Relaxed structures: Fm-3m Th(111) on P63/mmc Ru(0001)

4 cells of Th(111) on 7 of Ru(0001), with [1-10] along [5-4-10]; the film is strained by +0.5% and +0.5% in the plane and +0.7% along its normal. The learned potential PET-MAD placed the film on the substrate, for up to three pairs of terminations. DFT then relaxed up to 6 Å on each side of the interface, with the rest of the substrate held and the rest of the film rigid, and the same atoms of each slab alone.

The interface (Ru42Th16), relaxed in r2SCAN+rVV10:
58
Lattice="-1.3496 7.0126 0 -5.3983 -4.6751 0 0 0 34.56" pbc="T T F"
Ru -5.397 -3.118 6.592
Ru -4.048 -0.78 6.592
Ru -1.349 -0.78 6.592
Ru -5.397 1.557 6.592
Ru -2.698 1.557 6.592
Ru -4.048 3.895 6.592
Ru -1.349 3.895 6.592
Ru -5.398 -1.558 8.644
Ru -2.699 -1.558 8.644
Ru -4.049 0.779 8.644
Ru -1.349 0.78 8.644
Ru -5.398 3.117 8.644
Ru -2.699 3.117 8.644
Ru -1.349 5.455 8.644
Ru -5.399 -3.118 10.795
Ru -4.049 -0.78 10.795
Ru -1.35 -0.78 10.795
Ru -5.399 1.557 10.795
Ru -2.7 1.557 10.795
Ru -4.049 3.895 10.795
Ru -1.35 3.895 10.795
Ru -5.395 -1.562 12.941
Ru -2.709 -1.564 12.944
Ru -4.045 0.776 12.939
Ru -1.356 0.79 12.941
Ru -5.404 3.125 12.941
Ru -2.711 3.109 12.941
Ru -1.355 5.455 12.946
Ru -1.376 -0.764 15.016
Ru -5.377 1.571 15.017
Ru -1.354 3.868 15.016
Ru -5.394 -3.114 15.056
Ru -4.053 -0.787 15.057
Ru -2.7 1.557 15.071
Ru -4.06 3.901 15.056
Ru -1.356 5.458 17.008
Ru -2.664 -1.59 17.195
Ru -5.399 -1.505 17.193
Ru -1.374 0.732 17.217
Ru -4.088 0.822 17.204
Ru -5.452 3.099 17.192
Ru -2.654 3.125 17.209
Th -3.333 -0.413 19.598
Th -0.639 1.966 19.595
Th -4.06 3.087 19.596
Th -1.332 5.433 19.567
Th -5.386 -0.788 22.463
Th -2.687 1.543 22.464
Th -6.067 2.712 22.458
Th -3.354 5.05 22.464
Th -4.052 -2.38 25.351
Th -1.353 -0.043 25.351
Th -4.727 1.126 25.351
Th -2.028 3.464 25.351
Th -3.377 -0.404 28.099
Th -0.677 1.934 28.099
Th -4.051 3.102 28.099
Th -1.352 5.44 28.099

The strained slab of Fm-3m Th(111) alone (Th16), relaxed in r2SCAN+rVV10:
16
Lattice="-1.3496 7.0126 0 -5.3983 -4.6751 0 0 0 21.6" pbc="T T F"
Th -3.294 -0.408 6.601
Th -0.593 1.927 6.606
Th -3.967 3.098 6.609
Th -1.267 5.438 6.603
Th -5.324 -0.832 9.436
Th -2.625 1.504 9.445
Th -5.997 2.675 9.448
Th -3.297 5.015 9.439
Th -3.983 -2.403 12.277
Th -1.284 -0.065 12.277
Th -4.658 1.104 12.277
Th -1.959 3.441 12.277
Th -3.308 -0.426 15.026
Th -0.609 1.911 15.026
Th -3.982 3.08 15.026
Th -1.283 5.417 15.026
